Relaxed structures: P63/mmc MoSe2(0001) on R-3m AgScO2(0001)

2 cells of MoSe2(0001) on 2 of AgScO2(0001), with [11-20] along [11-20]; the film is strained by −3.3% and −3.3% in the plane and +2.0% along its normal. The learned potential PET-MAD placed the film on the substrate, for up to three pairs of terminations. DFT then relaxed up to 6 Å on each side of the interface, with the rest of the substrate held and the rest of the film rigid, and the same atoms of each slab alone.

The interface (6 Ag, 8 Mo, 12 O, 6 Sc and 16 Se atoms), relaxed in r2SCAN+rVV10:
48
Lattice="-1.5997 2.7708 0 -4.7991 -2.7708 0 0 0 57.6" pbc="T T F"
Ag -4.7 -0.859 7.232
O -4.785 -2.757 8.625
O -3.213 -0.001 8.705
Sc -1.619 0.919 9.638
Sc -3.182 -1.83 9.762
O -4.827 -0.935 10.727
O -1.576 -0.905 10.717
Ag -4.799 -0.924 12.779
Ag -1.6 -0.924 12.779
O -4.799 -0.924 14.846
O -1.6 -0.924 14.846
Sc -3.199 0 15.874
Sc 0 0 15.874
O -3.199 -1.847 16.903
O -1.6 0.924 16.903
Ag -3.199 -1.847 18.97
Ag -1.6 0.924 18.97
O -3.223 -1.859 21.049
O -1.547 0.956 21.021
Sc -1.599 -0.921 21.959
Sc -4.769 -0.904 22.149
O -3.146 0.033 23.054
O -0.032 -0.016 23.142
Ag -1.754 0.839 24.593
Se -2.981 -1.709 26.977
Se -1.396 1.053 27.025
Mo -4.576 -0.783 28.687
Mo -1.403 -0.798 28.703
Se -2.993 -1.716 30.396
Se -1.385 1.06 30.385
Se -4.569 -2.63 33.785
Se -2.969 0.141 33.785
Mo -4.568 -0.782 35.481
Mo -1.369 -0.782 35.481
Se -4.569 -2.629 37.177
Se -2.969 0.142 37.177
Se -4.567 -0.785 40.477
Se -1.367 -0.785 40.477
Mo -4.567 -2.632 42.172
Mo -2.967 0.139 42.172
Se -4.565 -0.785 43.868
Se -1.366 -0.785 43.868
Se -4.564 -2.632 47.17
Se -2.965 0.139 47.17
Mo -4.564 -0.785 48.857
Mo -1.365 -0.785 48.857
Se -4.564 -2.631 50.55
Se -2.964 0.14 50.55

The strained slab of P63/mmc MoSe2(0001) alone (8 Mo and 16 Se atoms), relaxed in r2SCAN+rVV10:
24
Lattice="-1.5997 2.7708 0 -4.7991 -2.7708 0 0 0 38.4" pbc="T T F"
Se -2.96 -1.7 7.454
Se -1.36 1.071 7.455
Mo -4.558 -0.776 9.148
Mo -1.36 -0.777 9.148
Se -2.96 -1.7 10.842
Se -1.36 1.071 10.841
Se -4.566 -2.629 14.117
Se -2.966 0.141 14.117
Mo -4.565 -0.782 15.812
Mo -1.366 -0.782 15.812
Se -4.566 -2.629 17.509
Se -2.966 0.142 17.509
Se -4.564 -0.785 20.809
Se -1.364 -0.785 20.809
Mo -4.564 -2.632 22.504
Mo -2.964 0.139 22.504
Se -4.562 -0.785 24.199
Se -1.363 -0.785 24.199
Se -4.561 -2.632 27.502
Se -2.962 0.139 27.502
Mo -4.561 -0.784 29.189
Mo -1.362 -0.784 29.189
Se -4.561 -2.631 30.882
Se -2.961 0.14 30.882
